Relaxed surfaces of Sc3Al5O12 (Ia-3d)

Miller indices refer to the conventional cell with roughly a = 11.7 Å. A slab's termination, or an adsorbate's site, needn't be the most stable one. Unless it was free, the lattice is the bulk crystal's, which may come from another functional.

A (510) slab (100 Al, 240 O and 60 Sc atoms), relaxed in r2SCAN with the first 200 atoms held:
400
Lattice="11.6707 0 0 -5.8353 29.7545 0 0 0 29.0353" pbc="T T F"
O -2.279 11.945 11.709
Al 2.918 13.733 11.742
Al 8.753 13.733 11.742
Al 0 28.61 11.742
Al 5.835 28.61 11.742
O 8.115 15.521 11.774
O 5.517 2.977 11.915
O -1.76 27.922 11.929
Al 0 15.163 12.028
Sc 5.835 15.163 12.028
Sc -2.918 22.602 12.028
Al 2.918 22.602 12.028
O 6.154 26.759 12.022
O 8.434 7.04 12.197
O 0.638 10.332 12.242
O -2.279 17.792 12.228
O 6.993 19.267 12.197
O -3.236 24.896 12.18
O -4.076 29.174 12.179
Sc 1.459 1.717 12.314
Al 4.377 1.717 12.314
Sc 7.294 1.717 12.314
Al 10.212 1.717 12.314
O 6.993 13.295 12.305
O 1.158 19.893 12.322
O -0.638 22.23 12.26
O 1.76 4.014 12.448
O 2.599 8.292 12.448
O 5.197 10.957 12.367
O 1.158 13.92 12.43
O 3.556 15.396 12.399
O 6.474 22.856 12.385
O 2.599 26.148 12.43
O 0.319 6.428 12.605
Sc 2.918 10.586 12.6
Al 8.753 10.586 12.6
Sc 0 18.024 12.6
Al 5.835 18.024 12.6
O 5.517 0.456 12.713
O 4.076 5.266 12.698
Al 0 4.578 12.886
Al 5.835 4.578 12.886
O 2.279 17.667 12.853
Al -2.918 19.455 12.886
Al 2.918 19.455 12.886
O 3.556 21.243 12.918
O 7.595 3.889 13.073
O 6.154 8.699 13.059
O -0.319 2.727 13.167
Al 0 20.885 13.172
Sc 5.835 20.885 13.172
Al -2.918 28.324 13.172
Sc 2.918 28.324 13.172
O 9.072 0.863 13.324
O 9.911 5.141 13.324
O 3.236 12.762 13.342
O 4.677 24.989 13.342
O -0.638 16.054 13.387
O 4.677 19.017 13.449
O 2.279 23.514 13.373
O 0.638 27.952 13.404
Sc -1.459 7.439 13.458
Al 1.459 7.439 13.458
Sc 4.377 7.439 13.458
Al 7.294 7.439 13.458
O 6.474 16.679 13.512
O -3.556 21.118 13.544
O -1.158 25.615 13.467
O 5.197 28.578 13.529
O 3.236 2.116 13.574
O -1.76 9.736 13.592
O -2.599 14.014 13.592
O -1.158 19.642 13.574
O -0.319 12.15 13.749
Sc -2.918 16.308 13.744
Al 2.918 16.308 13.744
Sc 0 23.746 13.744
Al 5.835 23.746 13.744
O 7.595 10.988 13.843
O 6.154 6.178 13.857
Al 0 10.3 14.03
Al 5.835 10.3 14.03
O -2.279 23.389 13.998
Al -2.918 25.177 14.03
Al 2.918 25.177 14.03
O -3.556 26.965 14.063
O 4.076 9.611 14.218
O 5.517 14.421 14.204
Sc 2.918 4.292 14.316
Al 8.753 4.292 14.316
O 0.319 8.449 14.311
Al 0 26.607 14.316
Sc 5.835 26.607 14.316
O 1.158 0.957 14.486
O 5.197 3.92 14.549
O 2.599 6.585 14.468
O 1.76 10.863 14.468
O -3.236 18.484 14.486
O 0.638 21.776 14.531
O -2.279 29.236 14.517
O 6.993 1.582 14.611
Al -1.459 13.161 14.603
Sc 1.459 13.161 14.603
Al 4.377 13.161 14.603
Sc 7.294 13.161 14.603
O -4.677 24.739 14.594
O 0.638 4.545 14.674
O 8.434 7.838 14.719
O 1.76 15.458 14.737
O 2.599 19.736 14.737
O 5.197 22.401 14.656
O 1.158 25.364 14.719
O 3.556 26.84 14.688
O 0.319 17.872 14.894
Al -2.918 22.03 14.889
Sc 2.918 22.03 14.889
Sc 0 29.468 14.889
Al 5.835 29.468 14.889
O 5.517 11.9 15.001
O 4.076 16.71 14.987
O 2.279 29.111 15.142
Al 2.918 1.144 15.175
Al 8.753 1.144 15.175
O 9.391 2.932 15.207
Al 0 16.022 15.175
Al 5.835 16.022 15.175
O 6.154 20.143 15.348
O 7.595 15.333 15.362
Sc 0 2.575 15.461
Al 5.835 2.575 15.461
Al 2.918 10.014 15.461
Sc 8.753 10.014 15.461
O -0.319 14.171 15.456
O -1.158 6.679 15.631
O 9.072 12.308 15.613
O -1.76 16.585 15.613
O 3.236 24.206 15.631
O 10.513 0.707 15.738
O 8.115 5.204 15.661
O 6.474 9.642 15.693
Sc -1.459 18.883 15.747
Al 1.459 18.883 15.747
Sc 4.377 18.883 15.747
Al 7.294 18.883 15.747
O -0.638 27.498 15.676
O 2.279 2.807 15.832
O 4.677 7.304 15.756
O -0.638 10.267 15.818
O -5.197 28.123 15.801
O 4.677 1.332 15.863
O 3.236 13.56 15.863
O -1.76 21.18 15.881
O -2.599 25.458 15.881
Al 0 5.436 16.033
Sc 5.835 5.436 16.033
O -0.319 23.594 16.038
Sc -2.918 27.752 16.033
Al 2.918 27.752 16.033
O 6.154 17.622 16.146
O -4.076 22.432 16.132
O 3.556 5.078 16.287
Al 2.918 6.866 16.319
Al 8.753 6.866 16.319
Al 0 21.744 16.319
Al 5.835 21.744 16.319
O 2.279 8.654 16.352
O 4.076 21.055 16.507
O 5.517 25.865 16.492
Sc 0 8.297 16.605
Al 5.835 8.297 16.605
Al -2.918 15.736 16.605
Sc 2.918 15.736 16.605
O 0.319 19.893 16.6
O 2.599 0.173 16.775
O 6.474 3.466 16.82
O 3.556 10.926 16.806
O 1.158 12.401 16.775
O 5.197 15.364 16.838
O 2.599 18.03 16.757
O 1.76 22.307 16.757
O -0.638 4.091 16.945
O 1.158 6.429 16.883
O 6.993 13.026 16.9
Sc -4.377 24.605 16.891
Al -1.459 24.605 16.891
Sc 1.459 24.605 16.891
Al 4.377 24.605 16.891
O 8.434 1.425 17.025
O 6.993 7.054 17.008
O 9.391 8.529 16.977
O 0.638 15.989 16.963
O -3.236 19.282 17.008
O 1.76 26.902 17.026
Al 2.918 3.719 17.177
Sc 8.753 3.719 17.177
Al 0 11.158 17.177
Sc 5.835 11.158 17.177
O 0.319 29.316 17.183
O 5.517 23.344 17.29
O 4.076 28.154 17.276
O -4.654 26.834 7.646
O 3.464 24.566 7.678
O 4.939 29.12 7.653
Sc 2.967 29.443 7.688
O 1.021 26.135 7.787
O 0.845 29.636 7.804
O -4.05 24.403 7.952
Al 0.041 24.758 8.076
O -1.66 24.915 8.051
Al -3.082 26.223 8.141
Sc 5.654 24.743 8.184
Al 2.845 26.073 8.435
O -1.974 27.647 8.439
Al 5.81 27.788 8.419
Sc 0.018 27.878 8.623
O 2.194 0.679 8.828
O 4.651 2.072 8.75
O 0.356 5.203 8.802
O 5.488 5.488 8.851
O -2.823 19.831 8.893
O 5.128 22.904 8.853
O 0.782 23.514 8.939
O 4.648 26.493 8.856
O 2.468 27.862 8.858
Al 5.867 0.902 9.049
O 10.494 2.504 8.983
O 3.055 20.872 9.091
Sc 3.078 23.127 9.073
O 5.784 19.131 9.241
Al -2.94 23.887 9.177
Sc 0.132 0.884 9.275
O 9.159 0.501 9.405
O 8.041 3.959 9.476
Al 3.019 2.24 9.572
Al -0.075 3.764 9.604
O 8.072 17.079 9.618
Al 8.748 2.365 9.659
Sc 5.778 3.82 9.731
O -0.311 21.202 9.711
Al 6.538 17.727 9.828
O 9.496 6.442 9.935
Sc 8.823 11.062 9.933
Al 4.394 20.092 9.9
O -5.196 28.541 9.904
O 7.022 1.723 10.046
O 6.998 7.951 9.994
O 1.189 8.468 9.98
O -0.723 10.915 9.971
Al -1.492 19.942 10.009
Sc 7.469 20.559 9.954
O 2.622 25.319 10.023
O -3.135 25.863 9.953
Sc -2.877 29.074 9.994
O -0.594 29.289 10.037
O 1.18 2.54 10.074
Al 5.927 6.531 10.12
O 6.993 11.833 10.054
O -4.009 22.602 10.091
O 3.592 3.791 10.216
Sc 0.071 6.455 10.208
Sc 1.383 20.299 10.215
Al 2.913 28.815 10.303
O -1.697 23.607 10.403
O 6.045 24.769 10.363
Al -0.012 22.866 10.527
O -0.324 18.722 10.584
Al 5.768 22.932 10.576
O 2.244 6.318 10.662
Al 8.746 7.849 10.676
Al 2.816 8.022 10.684
Al 0.01 9.449 10.728
O 3.678 9.7 10.728
O 0.252 26.918 10.667
Al -2.532 16.585 10.881
O 3.279 19.016 10.931
O 5.469 21.088 10.894
O 1.697 22.196 10.894
Sc 5.621 9.24 11.002
O 2.182 12.273 10.981
O -1.423 14.753 11.011
O 3.236 1.21 11.097
O -0.649 4.498 11.113
Sc 8.758 4.942 11.087
O 4.667 7.452 11.055
O 4.702 13.672 11.085
O 1.01 16.32 11.112
Sc 2.806 16.997 11.064
O 5.443 17.053 11.065
O 4.052 23.467 11.079
O 8.242 9.696 11.17
Al -4.406 25.71 11.157
Al 1.434 25.725 11.2
Sc 4.355 25.769 11.211
Al 2.917 4.894 11.342
O 6.487 5.303 11.266
O -1.218 8.364 11.271
Al 5.856 12.299 11.333
O -2.597 20.514 11.339
Sc -1.453 25.724 11.331
O 4.094 28.023 11.301
O 11.341 0.686 11.437
O 9.037 2.514 11.393
Sc 0.279 12.108 11.43
O 0.3 24.487 11.647
O 1.761 29.128 11.551
O -2.372 14.276 17.347
Al 0.081 27.477 17.313
Al 5.843 27.549 17.36
O 8.11 10.76 17.47
Al 8.727 12.532 17.485
Al 2.886 12.615 17.535
Sc -0.113 14.044 17.528
O -4.044 26.691 17.742
Al 5.851 14.021 17.826
Sc -2.764 21.242 17.82
Al 2.932 21.533 17.757
O -0.538 25.773 17.83
Sc 4.38 0.582 17.919
O 5.143 9.199 17.916
Sc 10.109 0.273 18.024
O 9.046 5.832 17.976
O 0.679 9.739 18.017
O -1.129 12.168 18.043
O 8.211 16.666 18.004
O -1.146 18.022 17.991
O 6.615 21.057 18.026
O 0.13 1.76 18.092
O 2.258 14.317 18.066
O -0.735 21.7 18.064
O 3.014 24.402 18.063
O -1.684 27.935 18.091
Al 1.443 0.528 18.206
Al 7.328 0.608 18.161
O 3.203 7.114 18.239
O 4.69 12.762 18.209
O 4.68 18.759 18.154
O -2.707 24.505 18.206
O 4.112 3.071 18.287
O 5.502 5.303 18.338
Sc 2.974 9.526 18.259
Sc 5.939 16.801 18.294
O 1.676 3.792 18.413
Al 8.743 9.395 18.422
Al -2.403 26.324 18.366
O -5.486 28.947 18.439
Al 5.873 3.425 18.498
Al -0.154 3.506 18.548
Al 0.147 16.805 18.535
Al -2.896 18.351 18.528
Al 2.858 18.401 18.541
Al 6.043 19.647 18.717
Sc -0.16 19.806 18.695
O 5.991 1.595 18.77
O 2.533 20.262 18.806
O -0.921 15.391 18.908
O 3.474 16.591 18.866
O -0.415 7.519 18.952
O 2.448 11.583 19.048
O 1.133 18.21 19.009
O 9.756 3.218 19.082
Sc 7.181 6.503 19.094
O 6.491 15.064 19.084
O 8.581 0.052 19.189
Sc 1.466 6.46 19.176
O -2.21 19.898 19.235
O 2.706 1.13 19.312
Al 4.322 6.228 19.299
Al 10.226 6.154 19.292
O 7.509 8.473 19.262
O 8.382 12.83 19.33
O 7.06 18.407 19.29
Sc 8.636 14.886 19.441
O -1.633 9.817 19.503
O 7.131 3.937 19.628
O -0.089 5.045 19.557
Al 5.703 9.099 19.646
Al 0.035 9.206 19.621
Al 2.579 15.18 19.62
O 6.242 10.82 19.688
Sc 2.859 3.158 19.814
O 5.487 7.296 20.039
Al 8.719 4.106 20.11
O 3.155 5.177 20.133
O 3.936 9.585 20.14
O 1.615 8.362 20.197
O 1.061 15.877 20.198
Sc -1.448 11.71 20.335
Sc 4.456 12.158 20.438
O 8.991 5.753 20.517
O 0.145 13.209 20.537
Al 7.338 11.972 20.594
Al 1.726 12.38 20.57
O 2.979 13.749 20.553
Al -0.379 14.897 20.557
O 0.582 10.581 20.698
Al 2.328 9.901 20.923
O -2.026 15.011 21.1
O 6.005 12.871 21.228
O 8.741 11.426 21.454
O 2.802 11.408 21.674

A (111) slab (80 Al, 192 O and 48 Sc atoms), relaxed in r2SCAN with the first 120 atoms held:
320
Lattice="16.5048 0 0 8.2524 14.2936 0 0 0 28.0288" pbc="T T F"
Al 3.095 0.596 11.777
Sc 11.347 0.596 11.777
O 9.271 1.37 11.788
Al 6.189 2.382 11.777
Al 14.442 2.382 11.777
O 17.524 3.395 11.766
Sc 3.095 4.169 11.777
Al 11.347 4.169 11.777
O 4.803 5.58 11.788
O 10.683 7.344 11.788
Al 7.221 7.742 11.777
Sc 15.473 7.742 11.777
Sc 10.316 9.529 11.777
Sc 18.568 9.529 11.777
Al 7.221 11.316 11.777
Sc 15.473 11.316 11.777
O 10.683 11.714 11.766
O 21.308 13.479 11.766
O 7.46 3.525 12.135
O 9.722 4.698 12.135
O 7.576 6.071 12.135
O 6.557 0.718 12.156
O 12.605 5.319 12.156
O 5.596 8.256 12.156
O 16.279 5.81 12.504
O 19.838 11.193 12.504
O 13.397 11.584 12.504
Al 0 0 12.619
Al 8.252 0 12.619
Al 4.126 7.147 12.619
Al 12.379 7.147 12.619
O 11.36 2.71 12.735
O 4.919 3.101 12.735
O 8.478 8.483 12.735
O 19.161 6.037 13.083
O 17.182 8.223 13.104
O 12.153 8.974 13.083
O 15.035 9.596 13.104
O 17.298 10.768 13.104
O 18.2 13.576 13.083
O 3.449 0.815 13.473
O 14.074 2.58 13.473
Sc 9.284 2.978 13.462
Al 17.536 2.978 13.462
Sc 6.189 4.765 13.462
Sc 14.442 4.765 13.462
Sc 9.284 6.551 13.462
Al 17.536 6.551 13.462
O 14.074 6.949 13.451
O 19.954 8.714 13.451
Al 13.41 10.125 13.462
Sc 21.663 10.125 13.462
O 7.234 10.899 13.473
Al 10.316 11.911 13.462
Al 18.568 11.911 13.462
O 15.486 12.924 13.451
Sc 13.41 13.698 13.462
Al 21.663 13.698 13.462
O 12.153 0.555 13.841
O 17.182 1.306 13.82
O 2.657 3.492 13.841
O 9.948 10.247 13.841
O 9.045 13.054 13.82
O 23.288 14.227 13.82
O 8.478 1.046 14.188
O 4.919 6.428 14.188
O 11.36 6.82 14.188
Al 4.126 2.382 14.304
Al 12.379 2.382 14.304
Al 8.252 9.529 14.304
Al 16.505 9.529 14.304
O 16.279 3.719 14.42
O 21.65 12.239 14.42
O 11.586 12.63 14.42
O 5.596 1.273 14.767
O 7.576 3.458 14.788
O 12.605 4.21 14.767
O 9.722 4.831 14.788
O 7.46 6.004 14.788
O 6.557 8.811 14.767
Sc 2.063 0 15.146
Sc 10.316 0 15.146
Al 7.221 1.787 15.146
Sc 15.473 1.787 15.146
O 10.683 2.185 15.135
O 4.803 3.949 15.135
Sc 3.095 5.36 15.146
Al 11.347 5.36 15.146
Al 6.189 7.147 15.146
Al 14.442 7.147 15.146
O 9.271 8.159 15.135
Sc 11.347 8.933 15.146
Al 19.599 8.933 15.146
Sc 7.221 12.507 15.146
Al 15.473 12.507 15.146
O 17.524 6.134 15.157
O 13.055 10.344 15.157
O 18.935 12.109 15.157
O 14.809 5.483 15.525
O 15.712 8.29 15.504
O 17.975 9.462 15.504
O 20.857 10.084 15.525
O 15.828 10.835 15.504
O 13.848 13.021 15.525
O 3.333 1.664 15.873
O 13.397 2.055 15.873
O 8.026 10.575 15.873
Al 8.252 4.765 15.989
Al 16.505 4.765 15.989
Al 12.379 11.911 15.989
Al 20.631 11.911 15.989
O 19.612 7.474 16.104
O 13.171 7.865 16.104
O 16.731 13.248 16.104
O 15.035 0.067 16.473
O 0.793 1.239 16.473
O 18.2 4.046 16.452
O 10.909 10.802 16.452
O 8.929 12.987 16.473
O 20.405 13.739 16.452
O 16.372 4.827 7.555
O 20.643 11.765 7.555
O 12.499 11.995 7.555
Al 0 0 7.718
O 5.234 2.936 7.778
O 11.345 3.065 7.778
O 8.178 8.293 7.778
O 16.071 1.607 8.044
O 13.882 6.081 8.046
O 20.803 8.982 8.046
O 23.583 13.114 8.044
O 14.83 13.525 8.046
O 9.861 13.866 8.044
O 16.071 7.955 8.104
O 18.085 9.94 8.104
O 15.359 10.692 8.104
Al 15.633 6.345 8.239
Al 12.685 7.229 8.163
Al 20.406 7.371 8.163
Al 19.698 10.366 8.239
Al 14.183 11.876 8.239
Al 16.423 13.987 8.163
Al 15.584 3.315 8.251
Al 22.347 11.839 8.251
Al 11.584 13.433 8.251
O 18.932 6.578 8.373
O 12.736 8.902 8.373
O 17.846 13.107 8.373
O 13.103 0.697 8.51
O 2.305 2.598 8.51
O 9.35 10.999 8.51
Sc 18.309 4.496 8.608
Sc 11.244 10.483 8.608
Sc 19.961 13.608 8.608
Sc 6.834 2.976 8.679
Sc 10.51 4.431 8.679
Sc 7.412 6.887 8.679
O 8.163 1.285 8.78
O 11.311 6.427 8.78
O 5.283 6.582 8.78
Al 16.505 9.529 8.794
O 4.237 0.484 8.877
O 13.967 3.427 8.877
O 6.553 10.382 8.877
Al 12.445 2.324 9.071
Al 4.043 2.353 9.071
Al 8.269 9.616 9.071
O 16.672 3.573 9.609
O 11.263 12.363 9.609
O 21.58 12.652 9.609
O 10.937 1.229 9.729
O 8.984 3.484 9.75
O 3.849 4.208 9.729
O 6.778 4.771 9.75
O 8.996 6.038 9.75
O 9.972 8.857 9.729
Al 9.331 1.788 10.045
Al 5.135 5.319 10.045
O 15.537 5.988 10.03
Al 10.291 7.187 10.045
O 20.056 10.461 10.03
O 13.922 12.138 10.03
Sc 14.282 0.038 10.141
Sc 1.144 1.907 10.141
O 5.77 2.098 10.123
O 11.803 3.948 10.123
Sc 13.634 5.164 10.118
Al 18.464 7.104 10.066
O 7.184 8.247 10.123
Al 13.425 9.045 10.066
Sc 21.721 9.225 10.118
Sc 9.331 12.349 10.141
Al 17.625 12.438 10.066
Sc 14.16 14.198 10.118
O 18.164 5.437 10.523
O 12.132 10.138 10.523
O 19.218 13.012 10.523
O 17.309 8.268 10.555
O 15.011 9.463 10.555
O 17.195 10.856 10.555
O 13.294 7.44 10.85
O 19.919 7.793 10.85
O 16.301 13.354 10.85
O 13.14 1.659 10.876
O 3.119 2.084 10.876
O 8.498 10.55 10.876
Al 8.252 4.765 10.951
Al 16.499 4.759 11.011
Al 12.376 11.919 11.011
Al 20.639 11.91 11.011
O 1.473 0.073 11.341
O 15.705 1.24 11.341
O 7.579 12.981 11.341
O 14.815 4.051 11.491
O 22.094 10.804 11.491
O 12.606 13.732 11.491
Sc 5.186 0.521 16.729
Sc 13.46 4.231 16.729
Sc 6.111 9.542 16.729
Al 13.365 0.611 16.808
O 7.338 1.357 16.801
Al 2.099 2.414 16.808
O 11.661 5.676 16.801
O 5.759 7.26 16.801
Al 9.293 11.268 16.808
Al 10.389 2.389 16.871
Al 5.127 4.102 16.871
Al 9.242 7.803 16.871
Sc 17.523 7.836 16.98
Sc 14.53 9.494 16.98
Sc 17.462 11.257 16.98
O 10.044 0.711 17.179
O 15.289 3.544 17.228
O 3.846 5.239 17.179
O 10.867 8.343 17.179
O 22.296 11.469 17.228
O 11.93 13.574 17.228
O 9.133 3.564 17.31
O 6.772 4.602 17.31
O 8.852 6.127 17.31
O 16.707 5.776 17.572
Al 20.505 7.04 17.635
Al 12.349 7.309 17.635
O 13.154 11.23 17.572
O 19.654 11.581 17.572
Al 16.66 14.238 17.635
Al 0 0 17.704
O 5.183 2.529 17.706
O 11.723 3.224 17.706
O 7.851 8.541 17.706
O 13.696 6.1 18.095
O 20.879 8.811 18.095
O 14.94 13.677 18.095
O 15.752 8.135 18.172
O 18.089 9.574 18.172
O 15.674 10.878 18.172
Sc 7.272 2.659 18.344
Sc 10.566 4.968 18.344
Sc 6.919 6.666 18.344
O 12.772 0.974 18.427
O 2.71 2.745 18.427
O 9.275 10.574 18.427
Sc 18.326 4.788 18.533
O 18.857 6.989 18.488
O 13.13 8.762 18.488
Sc 11.488 10.322 18.533
O 17.528 12.836 18.488
Sc 19.7 13.477 18.533
Al 15.414 6.415 18.574
Al 19.747 10.141 18.574
Al 14.354 12.031 18.574
O 15.949 1.371 18.904
O 23.848 13.127 18.904
O 9.717 14.089 18.904
O 8.396 1.121 19.134
Al 15.419 3.323 19.118
O 5.025 6.462 19.134
O 11.336 6.711 19.134
Al 22.423 11.692 19.118
Al 11.673 13.572 19.118
Al 4.443 2.461 19.447
Al 12.152 2.617 19.447
Al 8.162 9.215 19.447
O 17.113 3.459 19.583
O 10.944 12.037 19.583
O 21.457 13.091 19.583
Sc 14.28 0.468 19.658
Sc 1.518 1.692 19.658
Sc 8.959 12.133 19.658
O 15.085 5.116 19.795
Al 16.505 9.529 19.771
O 21.036 10.506 19.795
O 13.393 12.965 19.795
O 3.55 0.937 19.915
O 6.132 1.964 19.916
O 13.918 2.606 19.915
O 11.738 4.328 19.916
O 6.887 8.001 19.916
O 7.289 10.751 19.915
Sc 6.592 0.086 20.117
Sc 13.134 5.666 20.117
Sc 5.031 8.542 20.117
O 10.794 1.906 20.259
O 4.506 3.993 20.259
Al 18.516 7.167 20.291
O 9.457 8.395 20.259
Al 13.454 8.968 20.291
Al 17.544 12.452 20.291
Al 9.614 0.681 20.386
O 18.776 5.41 20.412
Al 4.035 5.627 20.386
Al 11.108 7.986 20.386
O 11.802 9.621 20.412
O 18.936 13.556 20.412
O 17.079 7.996 20.472
O 14.89 9.799 20.472
O 17.546 10.793 20.472
O 12.802 7.43 21.049
O 20.174 7.372 21.049
O 16.538 13.786 21.049
